Relaxed point defects in CoNi3Si4 (Pm)

Each is one defect in a periodic cell, named by the atoms that it adds and removes. Nearby atoms may have rearranged, and its site needn't be the most stable one. Unless it was free, the lattice is the bulk crystal's, which may come from another functional.

Mn in place of one Co atom (Co7MnNi24Si32, net moment 0.6 μB), relaxed in PBEsol:
64
Lattice="-5.1136 6.4959 -5.6235 -5.1136 -6.4959 -5.6235 -5.1453 -6.4959 5.6217" pbc="T T T"
Ni -10.166 -1.617 -7.748
Si -8.583 -3.246 -7.132
Si -8.581 0 -7.112
Si -6.709 -4.882 -6.262
Si -11.798 -4.872 -6.245
Si -6.652 -1.644 -6.204
Si -6.652 1.644 -6.204
Co -10.25 -3.257 -5.635
Co -5.12 0 -5.629
Ni -12.79 -6.496 -4.963
Ni -7.724 -6.496 -4.966
Ni -7.695 -3.257 -4.947
Ni -7.686 0 -4.949
Si -9.31 -4.872 -4.351
Si -4.195 -1.656 -4.385
Si -9.313 -1.631 -4.359
Si -4.195 1.656 -4.385
Si -4.161 -4.911 -4.315
Si -4.161 4.911 -4.315
Si -11.116 -6.496 -3.451
Si -5.992 -6.496 -3.491
Si -11.128 -3.256 -3.477
Si -6.001 -3.27 -3.462
Si -5.977 0 -3.476
Si -6.001 3.27 -3.462
Ni -12.737 -8.112 -2.797
Ni -7.619 -8.104 -2.806
Ni -12.737 -4.88 -2.797
Ni -7.619 -4.888 -2.806
Ni -7.607 -1.612 -2.832
Ni -7.607 1.612 -2.832
Ni -10.187 -1.648 -2.177
Ni -5.052 -1.635 -2.165
Ni -5.052 1.635 -2.165
Ni -10.176 -8.134 -2.137
Ni -10.176 -4.858 -2.137
Ni -5.052 -4.879 -2.125
Si -8.589 -9.76 -1.514
Si -8.606 -6.496 -1.5
Si -3.469 -3.25 -1.508
Si -8.589 -3.232 -1.514
Si -8.604 0 -1.526
Si -3.493 0 -1.533
Si -6.692 -8.122 -0.59
Si -6.692 -4.87 -0.59
Si -6.684 -1.624 -0.621
Si -1.596 -1.614 -0.639
Co -10.26 -9.832 -0.007
Co -5.135 -6.496 0.007
Co -10.26 -3.16 -0.007
Co -5.136 -3.239 -0.012
Co -5.135 0 -0.004
Ni -7.711 -9.762 0.673
Ni -7.719 -6.496 0.677
Ni -7.711 -3.23 0.673
Ni -2.581 -3.239 0.676
Si -4.2 -4.865 1.265
Si -4.196 -1.624 1.273
Si -6.014 -3.239 2.146
Si -6.015 -6.496 2.171
Ni -7.652 -8.123 2.787
Ni -7.652 -4.869 2.787
Ni -5.073 -4.848 3.447
Mn -5.167 -6.496 5.583
